Relaxed surfaces of ZrCuGe2 (P4/nmm)

Miller indices refer to the conventional cell with roughly a = 3.8 Å, c = 9.2 Å. A slab's termination, or an adsorbate's site, needn't be the most stable one. Unless it was free, the lattice is the bulk crystal's, which may come from another functional.

A (112) slab (10 Cu, 20 Ge and 10 Zr atoms), relaxed in r2SCAN:
40
Lattice="5.3559 0 0 0 10.6467 0 0 0 24.9924" pbc="T T F"
Ge 0 4.803 7.386
Ge 1.373 7.933 7.838
Ge 3.983 7.933 7.838
Cu 1.345 2.718 7.9
Cu 4.011 2.718 7.9
Zr 2.678 5.346 7.987
Zr 2.678 10.597 8.017
Ge 0 0.712 8.068
Ge 2.678 3.352 9.84
Ge 1.347 6.634 10.149
Ge 4.009 6.634 10.149
Zr 0 9.218 10.101
Cu 1.309 1.307 10.182
Cu 4.047 1.307 10.182
Zr 0 4.042 10.27
Ge 2.678 9.884 10.566
Ge 0 1.995 12.178
Zr 2.678 2.669 12.524
Ge 1.356 5.258 12.496
Ge 4 5.258 12.496
Zr 2.678 7.847 12.468
Cu 1.322 10.581 12.496
Cu 4.034 10.581 12.496
Ge 0 8.521 12.815
Ge 2.678 0.632 14.426
Zr 0 6.474 14.722
Ge 1.347 3.882 14.843
Ge 4.009 3.882 14.843
Cu 1.309 9.209 14.81
Cu 4.047 9.209 14.81
Zr 0 1.298 14.891
Ge 2.678 7.164 15.152
Ge 0 9.804 16.925
Zr 2.678 5.17 17.005
Zr 2.678 10.565 16.975
Cu 1.345 7.798 17.092
Cu 4.011 7.798 17.092
Ge 1.373 2.583 17.154
Ge 3.983 2.583 17.154
Ge 0 5.713 17.606

A (102) slab (8 Cu, 16 Ge and 8 Zr atoms), relaxed in r2SCAN:
32
Lattice="3.7872 0 0 0 11.918 0 0 0 25.2339" pbc="T T F"
Ge 2.84 11.201 7.493
Cu 2.84 5.323 7.654
Zr 2.84 8.446 7.836
Ge 2.84 2.969 7.908
Ge 0.947 6.597 8.271
Zr 0.947 1.096 8.929
Cu 0.947 4.138 8.863
Ge 0.947 10.215 8.959
Cu 2.84 2.953 10.373
Zr 2.84 6.05 10.44
Ge 2.84 8.949 10.527
Ge 2.84 0.526 10.874
Ge 0.947 4.172 11.344
Cu 0.947 1.751 11.891
Ge 0.947 7.72 11.894
Zr 0.947 10.613 11.905
Cu 2.84 0.54 13.342
Zr 2.84 3.595 13.328
Ge 2.84 6.488 13.339
Ge 2.84 10.036 13.89
Ge 0.947 1.765 14.36
Ge 0.947 5.259 14.707
Zr 0.947 8.158 14.794
Cu 0.947 11.255 14.861
Zr 2.84 1.194 16.305
Ge 2.84 3.993 16.275
Cu 2.84 10.07 16.371
Ge 2.84 7.612 16.963
Ge 0.947 11.24 17.326
Zr 0.947 5.762 17.397
Cu 0.947 8.886 17.58
Ge 0.947 3.007 17.741

A (001) slab (8 Cu, 16 Ge and 8 Zr atoms), relaxed in r2SCAN:
32
Lattice="3.7872 0 0 0 7.5744 0 0 0 33.4029" pbc="T T F"
Ge 2.84 2.077 7.185
Ge 0.947 3.296 8.107
Zr 2.84 4.635 9.718
Zr 2.84 1.023 9.778
Ge 0.947 6.631 10.199
Ge 0.947 2.811 10.697
Cu 0.947 4.844 12.034
Cu 2.84 6.615 11.977
Cu 0.947 0.806 12.09
Cu 2.84 2.841 12.166
Ge 2.84 4.767 13.635
Ge 2.84 0.913 13.658
Zr 0.947 2.852 14.514
Zr 0.947 6.618 14.517
Ge 0.947 0.943 16.709
Ge 2.84 2.844 16.694
Ge 0.947 4.735 16.695
Ge 2.84 6.627 16.708
Zr 2.84 0.935 18.889
Zr 2.84 4.744 18.886
Ge 0.947 2.874 19.745
Ge 0.947 6.595 19.768
Cu 0.947 0.946 21.237
Cu 2.84 2.981 21.313
Cu 0.947 4.747 21.426
Cu 2.84 6.518 21.369
Ge 2.84 0.976 22.706
Ge 2.84 4.731 23.204
Zr 0.947 2.765 23.625
Zr 0.947 6.727 23.685
Ge 2.84 0.491 25.296
Ge 0.947 1.711 26.218

A (111) slab (16 Cu, 32 Ge and 16 Zr atoms), relaxed in r2SCAN:
64
Lattice="9.9504 0 0 -2.8829 10.3166 0 0 0 25.2851" pbc="T T F"
Ge 5.068 1.416 7.622
Ge 3.626 6.574 7.622
Ge 7.414 2.071 7.984
Ge 5.973 7.229 7.984
Zr 5.291 4.259 8.375
Zr 3.85 9.417 8.375
Cu 3.149 2.315 8.826
Cu 2.451 4.811 8.826
Cu 1.707 7.474 8.826
Cu 1.01 9.969 8.826
Ge 1.692 0.473 9.376
Ge 0.251 5.632 9.376
Zr 0.219 2.842 9.546
Zr -1.222 8 9.546
Ge 8.185 0.822 10.13
Ge 7.426 3.539 10.13
Ge 6.744 5.981 10.13
Ge 5.984 8.697 10.13
Ge 3.891 3.868 10.553
Ge 2.449 9.026 10.553
Zr 5.439 1.52 10.71
Zr 3.997 6.678 10.71
Cu 2.444 2.022 11.327
Cu 1.697 4.696 11.326
Cu 1.003 7.18 11.327
Cu 0.256 9.855 11.326
Zr 0.277 0.077 11.94
Zr -1.165 5.235 11.94
Ge 0.289 2.861 12.219
Ge -1.153 8.02 12.219
Ge 7.427 0.685 12.642
Ge 6.707 3.264 12.643
Ge 5.986 5.844 12.642
Ge 5.266 8.423 12.643
Ge 3.896 1.089 13.066
Ge 2.454 6.247 13.066
Zr 3.908 3.873 13.345
Zr 2.467 9.031 13.345
Cu 1.74 1.928 13.958
Cu 1.046 4.412 13.959
Cu 0.299 7.086 13.958
Cu -0.396 9.57 13.959
Zr 8.696 2.43 14.575
Zr 7.255 7.588 14.575
Ge 0.294 0.082 14.732
Ge -1.148 5.24 14.732
Ge 6.709 0.411 15.155
Ge 5.95 3.127 15.155
Ge 5.268 5.569 15.155
Ge 4.508 8.286 15.155
Zr 3.965 1.108 15.739
Zr 2.524 6.266 15.739
Ge 2.493 3.477 15.909
Ge 1.051 8.635 15.909
Cu 1.036 1.635 16.46
Cu 0.292 4.297 16.459
Cu -0.406 6.793 16.46
Cu -1.149 9.456 16.459
Zr 7.402 4.849 16.91
Zr 5.961 10.008 16.91
Ge 6.721 1.879 17.301
Ge 5.279 7.037 17.301
Ge 9.067 2.534 17.663
Ge 7.626 7.692 17.663

A (113) slab (24 Cu, 48 Ge and 24 Zr atoms), relaxed in r2SCAN:
96
Lattice="10.7119 0 0 2.678 12.2152 0 0 0 27.1036" pbc="T T F"
Zr 5.355 1.022 8.205
Zr 10.711 1.022 8.205
Ge 2.678 1.496 8.371
Ge 8.034 1.496 8.371
Ge 2.678 5.622 8.44
Ge 8.034 5.622 8.44
Ge 2.683 10.506 8.369
Ge 8.039 10.506 8.369
Cu 1.32 3.521 8.537
Cu 4.036 3.52 8.538
Cu 6.676 3.521 8.537
Cu 9.392 3.52 8.538
Zr 5.356 6.052 9.118
Zr 10.712 6.052 9.118
Ge 4.079 8.622 9.418
Ge 6.637 8.623 9.416
Ge 9.435 8.622 9.418
Ge 11.993 8.623 9.416
Zr 5.355 11.223 9.946
Zr 10.71 11.223 9.946
Cu 1.397 1.722 10.579
Cu 3.959 1.722 10.58
Cu 6.753 1.722 10.579
Cu 9.315 1.722 10.58
Ge 5.356 3.758 10.587
Ge 10.712 3.758 10.587
Ge 2.677 11.927 10.589
Ge 8.033 11.927 10.589
Zr 2.679 4.408 11.123
Zr 8.034 4.408 11.123
Ge 4.03 6.902 11.513
Ge 6.683 6.903 11.513
Ge 9.386 6.902 11.513
Ge 12.038 6.903 11.513
Zr 2.677 9.427 11.902
Zr 8.033 9.427 11.902
Ge 5.356 10.061 12.47
Ge 10.712 10.061 12.47
Cu 4.048 12.145 12.587
Cu 6.664 12.145 12.586
Cu 9.404 12.145 12.587
Cu 12.02 12.145 12.586
Ge 2.678 2.031 12.66
Ge 8.034 2.031 12.66
Zr 5.356 2.63 13.148
Zr 10.712 2.63 13.148
Ge 1.327 5.17 13.552
Ge 4.029 5.17 13.552
Ge 6.683 5.17 13.552
Ge 9.385 5.17 13.552
Zr 5.356 7.71 13.955
Zr 10.712 7.71 13.955
Ge 2.678 8.309 14.443
Ge 8.034 8.309 14.443
Cu 3.986 10.41 14.517
Cu 6.726 10.41 14.517
Cu 9.342 10.41 14.517
Cu 12.082 10.41 14.517
Ge 5.356 0.279 14.633
Ge 10.712 0.279 14.633
Zr 2.678 0.913 15.202
Zr 8.034 0.913 15.202
Ge 1.326 3.438 15.59
Ge 4.029 3.437 15.59
Ge 6.682 3.438 15.59
Ge 9.385 3.437 15.59
Zr 2.677 5.932 15.981
Zr 8.033 5.932 15.981
Ge 5.355 6.582 16.516
Ge 10.711 6.582 16.516
Cu 3.959 8.618 16.524
Cu 6.753 8.618 16.524
Cu 9.315 8.618 16.524
Cu 12.109 8.618 16.524
Ge 5.357 10.629 16.515
Ge 10.713 10.629 16.515
Zr 2.679 11.332 17.157
Zr 8.035 11.332 17.157
Ge 1.277 1.718 17.685
Ge 4.074 1.717 17.687
Ge 6.633 1.718 17.685
Ge 9.43 1.717 17.687
Zr 5.356 4.288 17.986
Zr 10.712 4.288 17.986
Cu 4.036 6.819 18.566
Cu 6.676 6.82 18.566
Cu 9.392 6.819 18.566
Cu 12.032 6.82 18.566
Ge 2.678 4.718 18.663
Ge 8.034 4.718 18.663
Ge 2.678 8.844 18.732
Ge 8.034 8.844 18.732
Ge 5.351 12.049 18.734
Ge 10.707 12.049 18.734
Zr 5.356 9.318 18.899
Zr 10.712 9.318 18.899

A (101) slab (6 Cu, 12 Ge and 6 Zr atoms), relaxed in r2SCAN:
24
Lattice="3.7872 0 0 0 9.9504 0 0 0 24.9507" pbc="T T F"
Ge 2.84 2.067 7.558
Ge 2.84 8.037 8.035
Cu 0.947 3.221 8.167
Zr 0.947 0.266 8.942
Zr 2.84 5.408 9.076
Ge 0.947 7.472 9.693
Cu 2.84 2.437 9.984
Ge 0.947 3.936 10.456
Ge 2.84 0.214 10.96
Cu 0.947 1.728 11.644
Ge 2.84 6.691 11.616
Zr 0.947 8.718 12.42
Zr 2.84 3.975 12.53
Cu 2.84 1.015 13.306
Ge 0.947 6.002 13.335
Ge 0.947 2.529 13.99
Ge 2.84 8.757 14.495
Cu 0.947 0.306 14.967
Ge 2.84 5.222 15.258
Zr 0.947 7.286 15.875
Zr 2.84 2.477 16.009
Cu 2.84 9.473 16.784
Ge 0.947 4.657 16.915
Ge 0.947 0.676 17.393

A (103) slab (10 Cu, 20 Ge and 10 Zr atoms), relaxed in r2SCAN:
40
Lattice="3.7872 0 0 0 14.6203 0 0 0 25.7828" pbc="T T F"
Ge 2.84 14.323 7.38
Cu 2.84 2.082 7.654
Ge 0.947 9.68 7.781
Zr 0.947 12.413 8.112
Ge 0.947 3.243 8.512
Zr 2.84 5.152 8.483
Ge 2.84 8.03 8.541
Cu 0.947 0.699 8.587
Ge 2.84 11.31 9.741
Cu 2.84 13.865 9.838
Ge 0.947 6.603 9.992
Zr 2.84 2.271 10.528
Zr 0.947 9.335 10.569
Ge 0.947 0.242 11.037
Cu 0.947 12.39 11.01
Ge 2.84 5.115 11.192
Cu 2.84 10.907 12.184
Ge 0.947 3.578 12.316
Ge 2.84 8.429 12.388
Zr 0.947 6.405 12.931
Zr 2.84 13.912 12.851
Ge 0.947 11.887 13.394
Ge 2.84 2.117 13.467
Cu 0.947 9.41 13.599
Ge 0.947 0.581 14.591
Ge 2.84 5.454 14.746
Cu 2.84 7.926 14.773
Zr 2.84 10.981 15.213
Zr 0.947 3.425 15.255
Ge 2.84 13.713 15.791
Cu 0.947 6.451 15.944
Ge 0.947 9.006 16.042
Cu 2.84 4.996 17.196
Ge 0.947 12.286 17.242
Zr 0.947 0.544 17.3
Ge 2.84 2.453 17.271
Zr 2.84 7.903 17.671
Ge 2.84 10.636 18.002
Cu 0.947 3.614 18.128
Ge 0.947 5.994 18.402

A (110) slab (16 Cu, 32 Ge and 16 Zr atoms), relaxed in r2SCAN:
64
Lattice="5.3559 0 0 0 18.4029 0 0 0 25.7119" pbc="T T F"
Cu 1.305 4.46 7.722
Cu 4.051 4.46 7.722
Ge 1.343 18.342 7.778
Ge 4.013 18.342 7.778
Ge 0 2.538 8.351
Ge 2.678 6.259 8.517
Ge 0 12.287 8.726
Ge 2.678 15.408 8.772
Zr 2.678 2.121 8.91
Zr 0 6.982 8.971
Zr 2.678 11.616 9.016
Zr 0 16.195 8.953
Ge 1.329 9.303 9.977
Ge 4.027 9.303 9.977
Cu 1.35 4.593 10.144
Cu 4.006 4.593 10.144
Cu 1.322 13.861 10.134
Cu 4.034 13.861 10.134
Ge 1.344 18.361 10.34
Ge 4.012 18.361 10.34
Zr 2.678 7.042 11.41
Zr 0 2.207 11.477
Ge 2.678 2.986 11.483
Ge 0 6.186 11.469
Zr 0 11.486 11.564
Ge 2.678 12.327 11.572
Ge 0 15.386 11.596
Zr 2.678 16.194 11.626
Ge 1.347 9.239 12.656
Ge 4.009 9.239 12.656
Cu 1.36 4.623 12.774
Cu 3.996 4.623 12.774
Cu 1.318 13.824 12.938
Cu 4.038 13.824 12.938
Ge 1.331 0.037 13.056
Ge 4.025 0.037 13.056
Zr 2.678 2.285 14.148
Ge 0 3.126 14.14
Ge 2.678 6.185 14.116
Zr 0 6.993 14.085
Zr 2.678 11.408 14.235
Ge 0 12.188 14.229
Ge 2.678 15.388 14.243
Zr 0 16.244 14.302
Ge 1.334 9.159 15.372
Ge 4.022 9.159 15.372
Cu 1.356 4.66 15.578
Cu 4 4.66 15.578
Cu 1.328 13.795 15.567
Cu 4.028 13.795 15.567
Ge 1.349 0.101 15.734
Ge 4.007 0.101 15.734
Zr 0 2.414 16.696
Zr 2.678 16.183 16.74
Zr 2.678 6.993 16.759
Zr 0 11.323 16.802
Ge 0 6.207 16.94
Ge 2.678 3.085 16.986
Ge 0 15.46 17.195
Ge 2.678 11.74 17.361
Ge 1.335 9.14 17.934
Ge 4.021 9.14 17.934
Cu 1.373 13.662 17.99
Cu 3.983 13.662 17.99
